Relaxed structures: SrAgIn2Sn

In SrAgIn2Sn, every Ag atom was replaced by Cu, Zn or Cd. Each began in the structure of SrAgIn2Sn, and the atoms and the lattice relaxed within its symmetry.

SrAgIn2Sn (I4mm), relaxed in LDA (VASP):
{"group": "I4mm", "cell": {"a": 4.553, "c": 12.206}, "sites": [["Ag", "2a", 0, 0, 0.6108], ["In", "4b", 0, 0.5, 0.2379], ["Sn", "2a", 0, 0, 0.3939], ["Sr", "2a", 0, 0, 0.9993]]}

SrCuIn2Sn (I4mm), relaxed in PBEsol (our DFT code):
{"group": "I4mm", "cell": {"a": 4.552, "c": 11.762}, "sites": [["Cu", "2a", 0, 0, 0.6172], ["In", "4b", 0, 0.5, 0.2323], ["Sn", "2a", 0, 0, 0.4014], ["Sr", "2a", 0, 0, 0.9967]]}

SrCuIn2Sn (I4mm), relaxed in LDA (VASP):
{"group": "I4mm", "cell": {"a": 4.502, "c": 11.606}, "sites": [["Cu", "2a", 0, 0, 0.6178], ["In", "4b", 0, 0.5, 0.232], ["Sn", "2a", 0, 0, 0.4017], ["Sr", "2a", 0, 0, 0.9964]]}

SrZnIn2Sn (I4mm), relaxed in LDA (VASP):
{"group": "I4mm", "cell": {"a": 4.684, "c": 11.36}, "sites": [["In", "4b", 0, 0.5, 0.2357], ["Sn", "2a", 0, 0, 0.3947], ["Sr", "2a", 0, 0, 0.9935], ["Zn", "2a", 0, 0, 0.6204]]}

SrCdIn2Sn (I4mm), relaxed in PBEsol (our DFT code):
{"group": "I4mm", "cell": {"a": 4.841, "c": 11.994}, "sites": [["Cd", "2a", 0, 0, 0.6153], ["In", "4b", 0, 0.5, 0.2425], ["Sn", "2a", 0, 0, 0.3869], ["Sr", "2a", 0, 0, 0.9927]]}

SrCdIn2Sn (I4mm), relaxed in LDA (VASP):
{"group": "I4mm", "cell": {"a": 4.781, "c": 11.825}, "sites": [["Cd", "2a", 0, 0, 0.6155], ["In", "4b", 0, 0.5, 0.2421], ["Sn", "2a", 0, 0, 0.387], ["Sr", "2a", 0, 0, 0.9931]]}

SrCuIn2Sn (I4mm), held on the lattice of SrAgIn2Sn, relaxed in r2SCAN (our DFT code):
{"group": "I4mm", "cell": {"a": 4.657, "c": 12.466}, "sites": [["Cu", "2a", 0, 0, 0.6152], ["In", "4b", 0, 0.5, 0.2325], ["Sn", "2a", 0, 0, 0.3995], ["Sr", "2a", 0, 0, 0.0001]]}

SrCuIn2Sn (I4mm), held on the lattice of SrAgIn2Sn, relaxed in PBEsol (our DFT code):
{"group": "I4mm", "cell": {"a": 4.61, "c": 12.354}, "sites": [["Cu", "2a", 0, 0, 0.6147], ["In", "4b", 0, 0.5, 0.2323], ["Sn", "2a", 0, 0, 0.4004], ["Sr", "2a", 0, 0, 0.0001]]}

SrCuIn2Sn (I4mm), held on the lattice of SrAgIn2Sn, relaxed in LDA (VASP):
{"group": "I4mm", "cell": {"a": 4.553, "c": 12.205}, "sites": [["Cu", "2a", 0, 0, 0.615], ["In", "4b", 0, 0.5, 0.232], ["Sn", "2a", 0, 0, 0.4007], ["Sr", "2a", 0, 0, 0.0003]]}
